Relaxed surfaces of Li3Ni7P4 (C2/m)

Miller indices refer to the conventional cell with roughly a = 13.6 Å, b = 3.6 Å, c = 8.3 Å, beta = 123.7°. A slab's termination, or an adsorbate's site, needn't be the most stable one. Unless it was free, the lattice is the bulk crystal's, which may come from another functional.

A (20-1) slab (6 Li, 14 Ni and 8 P atoms), relaxed in r2SCAN with the first 10 atoms held:
28
Lattice="3.5711 0 0 1.7855 7.1785 0 0 0 25.762" pbc="T T F"
Ni 1.786 4.611 10.787
P 1.786 2.515 11.45
Ni 3.571 1.111 11.712
Li 3.571 6.223 11.909
Ni 3.571 3.551 12.309
Ni 1.786 4.94 13.453
P 1.786 7.162 13.586
Li 1.786 2.043 13.999
P 3.571 4.104 14.412
Ni 3.571 6.325 14.545
Ni 3.571 2.857 7.184
P 3.571 5.063 7.17
Li 3.571 0.005 7.611
P 1.786 2.006 7.941
Ni 1.786 4.272 8.078
Ni 3.571 5.657 9.268
Li 3.571 2.99 9.678
Ni 1.786 0.924 9.856
P 1.786 6.703 10.144
Ni 3.571 0.541 15.687
Li 1.786 5.032 16.05
Ni 3.571 2.984 16.272
P 1.786 1.593 16.595
Ni 3.571 6.693 17.181
Ni 1.786 3.295 17.943
P 3.571 4.533 18.106
Li 3.571 1.167 18.427
Ni 1.786 5.657 18.404

A (10-1) slab (9 Li, 21 Ni and 12 P atoms), relaxed in r2SCAN with the first 18 atoms held:
42
Lattice="3.5711 0 0 0 11.2383 0 0 0 26.3693" pbc="T T F"
Li 1.786 1.693 11.132
Li 1.786 5.348 11.133
Li 1.786 9.003 11.134
Ni 0 10.967 11.133
P 0 3.421 11.971
Ni 0 7.42 12.477
P 0 9.626 12.874
Ni 1.786 10.966 12.987
Ni 0 1.522 13.132
Ni 1.786 3.283 13.236
Ni 0 5.077 13.381
P 1.786 6.417 13.494
Ni 1.786 8.624 13.892
P 1.786 1.384 14.397
Li 0 3.112 15.237
Ni 1.786 5.076 15.235
Li 0 7.04 15.234
Li 0 10.695 15.235
Li 0 10.982 7.252
P 1.786 9.223 7.866
Ni 1.786 2.084 8.623
P 1.786 4.273 8.775
Ni 0 5.574 9.017
Ni 1.786 7.364 9.062
Ni 0 9.095 9.099
Ni 1.786 10.929 9.237
P 0 1.06 9.37
Ni 0 3.303 9.804
P 0 7.277 10.308
P 1.786 8.773 16.071
Ni 1.786 1.521 16.558
P 1.786 3.81 17.1
Ni 0 5.113 17.082
Ni 1.786 6.876 17.206
Ni 0 8.648 17.358
Ni 1.786 10.428 17.461
P 0 0.61 17.58
Ni 0 2.754 17.747
P 0 6.757 18.474
Ni 0 10.428 19.107
Li 1.786 1.213 19.321
Li 1.786 8.404 19.332

A (40-1) slab (12 Li, 28 Ni and 16 P atoms), relaxed in r2SCAN with the first 23 atoms held:
56
Lattice="3.5711 0 0 1.7855 13.8881 0 0 0 27.4997" pbc="T T F"
Ni 1.786 1.662 11.286
Ni 1.786 5.437 11.291
P 3.571 0.477 11.749
P 3.571 6.803 11.708
Ni 3.571 8.968 12.09
P 1.786 3.57 12.431
P 3.571 11.132 12.472
Ni 3.571 2.385 12.894
Ni 1.786 7.324 12.949
Ni 1.786 12.498 12.889
Li 1.786 0.533 13.67
Li 3.571 5.206 13.75
Li 1.786 9.878 13.83
Ni 1.786 3.088 14.551
Ni 3.571 8.027 14.606
Ni 3.571 11.802 14.611
P 1.786 13.168 15.028
P 1.786 6.842 15.069
Ni 3.571 1.444 15.41
P 3.571 3.608 15.792
P 3.571 9.935 15.751
Ni 1.786 4.975 16.209
Ni 1.786 8.75 16.214
Li 3.571 1.694 7.064
Li 1.786 6.488 7.459
Ni 1.786 9.115 8.095
Ni 3.571 4.084 8.19
Ni 1.786 13 8.2
P 1.786 0.393 8.265
P 3.571 8.009 8.368
Ni 1.786 2.534 8.793
P 1.786 11.069 9.079
P 1.786 4.723 9.163
Ni 3.571 6.156 9.558
Ni 3.571 9.922 9.574
Ni 3.571 1.019 9.667
Li 1.786 8.047 10.361
Li 3.571 12.716 10.38
Li 3.571 3.531 10.594
Ni 1.786 10.616 11.221
Ni 3.571 13.691 16.281
Li 3.571 6.852 16.91
Li 1.786 2.385 17.149
Li 1.786 11.594 17.107
Ni 3.571 9.366 17.83
Ni 3.571 0.523 17.922
Ni 3.571 4.25 17.919
P 1.786 5.566 18.41
P 3.571 13.261 18.431
Ni 1.786 7.842 18.694
P 3.571 2.456 19.157
P 1.786 9.993 19.187
Ni 3.571 6.327 19.277
Ni 3.571 11.295 19.252
Ni 1.786 1.334 19.393
Li 3.571 8.705 20.424

A (112) slab (15 Li, 35 Ni and 20 P atoms), relaxed in r2SCAN:
70
Lattice="6.9727 0 0 2.5828 10.5812 0 0 0 24.1059" pbc="T T F"
P 4.664 4.934 7.144
P 1.225 3.763 7.153
Li 2.384 6.037 7.21
Li 5.255 9.67 7.323
Ni 1.707 1.679 7.438
Ni 6.729 5.34 7.486
Li 5.955 2.611 7.607
Ni 4.884 6.972 7.642
Ni 7.333 7.879 7.665
Ni 2.687 8.618 7.701
P 0.3 0.159 7.885
Ni 7.781 10.253 7.927
Ni 3.258 3.559 8.027
P 3.746 1.319 8.148
Ni 8.002 4.297 9.331
P 7.372 6.511 9.257
P 3.679 7.573 9.273
Ni 5.792 8.119 9.659
Ni 3.886 9.741 9.691
Li 5.147 5.268 9.838
Ni 6.382 0.801 9.865
Li 1.884 1.76 9.876
Li 8.389 8.769 9.949
Ni 6.397 10.553 9.877
Ni 4.465 2.453 9.994
P 6.576 2.941 10.28
P 2.963 4.037 10.356
Ni 2.301 6.252 10.367
Ni 7.047 6.922 11.48
P 6.421 9.116 11.543
P 2.8 10.21 11.55
Ni 2.295 0.111 11.893
Ni 7.363 1.773 12.001
Li 7.954 4.39 12.005
Li 4.895 0.83 12.101
Ni 2.938 2.61 12.053
Ni 5.485 3.448 12.105
Li 4.229 7.901 12.053
Ni 3.58 5.109 12.213
P 5.658 5.592 12.555
P 2.037 6.686 12.563
Ni 8.384 8.88 12.626
Ni 6.158 9.549 13.739
P 2.913 1.183 13.75
P 6.273 2.279 13.826
Ni 1.411 2.767 14.111
Li 3.992 3.461 14.23
Ni 6.467 4.419 14.241
Ni 2.061 5.249 14.229
Li 7.042 7.032 14.157
Li 3.312 10.534 14.268
Ni 4.573 6.061 14.415
Ni 2.667 7.683 14.447
Ni 4.846 0.923 14.775
P 4.78 8.228 14.833
P 8.059 9.291 14.849
P 2.13 3.901 15.957
Ni 2.618 1.661 16.079
P 5.576 5.061 16.221
Ni 7.65 5.548 16.178
Ni 5.772 7.184 16.405
Ni 8.099 7.923 16.441
Li 6.894 2.61 16.499
Ni 3.575 8.829 16.464
Ni 8.702 10.462 16.62
Ni 4.169 3.542 16.668
Li 3.203 6.132 16.783
Li 6.075 9.765 16.896
P 1.212 0.286 16.962
P 4.651 1.458 16.953
